Relaxed structures: P4/nmm SnO(001) on Pnma CaMnO3(010)

2 cells of SnO(001) on 1 of CaMnO3(010), with [1-10] along [001]; the film is strained by −1.7% and −2.4% in the plane and +1.6% along its normal. The learned potential PET-MAD placed the film on the substrate, for up to three pairs of terminations. DFT then relaxed up to 6 Å on each side of the interface, with the rest of the substrate held and the rest of the film rigid, and the same atoms of each slab alone.

The strained slab of P4/nmm SnO(001) alone (20 O and 20 Sn atoms), relaxed in r2SCAN+rVV10:
40
Lattice="5.2433 0 0 0 5.2808 0 0 0 35.84" pbc="T T F"
Sn 0.038 0.039 6.983
Sn 2.66 2.68 6.983
O 1.35 1.359 8.165
O 3.972 1.361 8.165
O 1.35 4 8.165
O 3.971 3.999 8.165
Sn 2.661 0.039 9.342
Sn 0.04 2.679 9.343
Sn 0.04 0.033 11.899
Sn 2.662 2.674 11.899
O 1.35 1.352 13.075
O 3.972 1.354 13.076
O 1.351 3.994 13.076
O 3.972 3.993 13.075
Sn 2.663 0.034 14.252
Sn 0.041 2.674 14.252
Sn 0.04 0.033 16.745
Sn 2.662 2.674 16.745
O 1.35 1.352 17.921
O 3.972 1.354 17.922
O 1.351 3.994 17.922
O 3.972 3.993 17.921
Sn 2.663 0.034 19.098
Sn 0.041 2.674 19.098
Sn 0.04 0.033 21.591
Sn 2.662 2.674 21.591
O 1.35 1.352 22.767
O 3.972 1.354 22.767
O 1.351 3.994 22.767
O 3.972 3.993 22.767
Sn 2.663 0.034 23.944
Sn 0.041 2.674 23.944
Sn 0.041 0.042 26.535
Sn 2.663 2.682 26.535
O 1.35 1.362 27.708
O 3.972 1.362 27.711
O 1.351 4.002 27.711
O 3.972 4.002 27.708
Sn 2.663 0.042 28.898
Sn 0.041 2.683 28.898

The interface (12 Ca, 12 Mn, 56 O and 20 Sn atoms), relaxed in r2SCAN+rVV10:
100
Lattice="5.2433 0 0 0 5.2808 0 0 0 60.48" pbc="T T F"
O 0.865 1.437 7.171
O 1.759 4.077 7.171
Mn 2.286 2.449 7.673
Mn 0.339 5.09 7.673
O 3.571 1.337 7.802
O 4.296 3.978 7.804
Ca 5.009 2.422 9.36
Ca 2.858 5.061 9.36
O 0.52 0.163 9.479
O 2.102 2.802 9.478
O 3.749 1.175 11.006
O 4.117 3.815 11.005
Mn 0.047 0.015 11.329
Mn 2.575 2.656 11.329
O 1.495 4.148 11.65
O 1.127 1.508 11.65
Ca 2.583 0.209 13.183
O 2.974 2.588 13.183
Ca 0.039 2.849 13.183
O 4.891 5.229 13.183
O 1.099 1.53 14.774
O 1.523 4.17 14.774
Mn 0 0 15.035
Mn 2.622 2.64 15.035
O 3.72 1.11 15.297
O 4.145 3.751 15.297
O 0.352 0.052 16.888
Ca 5.205 2.431 16.888
O 2.27 2.692 16.888
Ca 2.66 5.072 16.888
O 3.72 1.11 18.478
O 4.145 3.751 18.478
Mn 0 0 18.74
Mn 2.622 2.64 18.74
O 1.099 1.53 19.002
O 1.523 4.17 19.002
Ca 2.583 0.209 20.592
O 2.974 2.588 20.592
Ca 0.039 2.849 20.592
O 4.891 5.229 20.592
O 1.099 1.53 22.183
O 1.523 4.17 22.183
Mn 0 0 22.445
Mn 2.622 2.64 22.445
O 3.72 1.11 22.706
O 4.145 3.751 22.706
O 0.328 0.054 24.288
Ca 5.215 2.439 24.279
O 2.293 2.694 24.288
Ca 2.649 5.079 24.278
O 3.715 1.102 25.948
O 4.148 3.742 25.948
Mn 2.615 2.639 26.195
Mn 0.004 5.28 26.195
O 1.093 1.533 26.383
O 1.527 4.173 26.383
Ca 2.674 0.172 27.847
Ca 5.189 2.812 27.847
O 2.849 2.587 28.043
O 5.013 5.228 28.043
Sn 2.6 0.007 31.339
Sn 5.23 2.647 31.339
O 1.293 1.328 32.517
O 3.916 1.328 32.501
O 1.294 3.968 32.517
O 3.915 3.968 32.501
Sn 5.223 0.007 33.694
Sn 2.607 2.648 33.694
Sn 2.604 0.002 36.204
Sn 5.226 2.643 36.204
O 1.293 1.323 37.381
O 3.915 1.321 37.38
O 1.293 3.962 37.38
O 3.915 3.963 37.381
Sn 5.227 0.002 38.557
Sn 2.605 2.643 38.557
Sn 2.604 0.002 41.05
Sn 5.226 2.643 41.05
O 1.293 1.323 42.227
O 3.915 1.321 42.226
O 1.293 3.962 42.226
O 3.915 3.963 42.227
Sn 5.227 0.002 43.403
Sn 2.605 2.643 43.403
Sn 2.604 0.002 45.896
Sn 5.226 2.643 45.896
O 1.293 1.323 47.072
O 3.915 1.321 47.071
O 1.293 3.962 47.071
O 3.915 3.963 47.072
Sn 5.227 0.002 48.248
Sn 2.605 2.643 48.248
Sn 2.605 0.011 50.839
Sn 5.227 2.651 50.839
O 1.293 1.331 52.016
O 3.914 1.331 52.013
O 1.293 3.971 52.013
O 3.915 3.971 52.016
Sn 5.227 0.011 53.203
Sn 2.606 2.651 53.203
